Relaxed crystal structures

ScIr2 (I-42d), relaxed in r2SCAN:
{"group": "I-42d", "cell": {"a": 5.192, "c": 7.369}, "sites": [["Sc", "4a", 0, 0, 0], ["Ir", "8d", 0.4727, 0.25, 0.125]]}

IrO2 (P-3m1), relaxed in PBEsol:
{"group": "P-3m1", "cell": {"a": 3.114, "c": 4.572}, "sites": [["Ir", "1a", 0, 0, 0], ["O", "2d", "1/3", "2/3", 0.1935]]}

IrO2 (P-3m1), no spin, relaxed in r2SCAN:
{"group": "P-3m1", "cell": {"a": 3.119, "c": 4.31}, "sites": [["Ir", "1a", 0, 0, 0], ["O", "2d", "1/3", "2/3", 0.2069]]}

IrO2F (C2/c), relaxed in r2SCAN:
{"group": "I2/a", "cell": {"a": 7.379, "b": 4.77, "c": 5.117, "beta": 94.11}, "sites": [["Ir", "4a", 0, 0, 0], ["F", "4e", 0.25, 0.1659, 0], ["O", "8f", 0.9234, 0.1752, 0.6781]]}

IrN (F-43m), relaxed in r2SCAN:
{"group": "F-43m", "cell": {"a": 4.605}, "sites": [["Ir", "4a", 0, 0, 0], ["N", "4c", 0.25, 0.25, 0.25]]}

Rh2IrH (P-3m1), relaxed in r2SCAN:
{"group": "P-3m1", "cell": {"a": 2.741, "c": 6.75}, "sites": [["Ir", "1a", 0, 0, 0], ["Rh", "2d", "1/3", "2/3", 0.3231], ["H", "1b", 0, 0, 0.5]]}

IrO2 (I41/amd), relaxed in PBEsol:
{"group": "I4_1/amd", "origin": 1, "cell": {"a": 3.875, "c": 9.59}, "sites": [["Ir", "4a", 0, 0, 0], ["O", "8e", 0, 0, 0.2107]]}
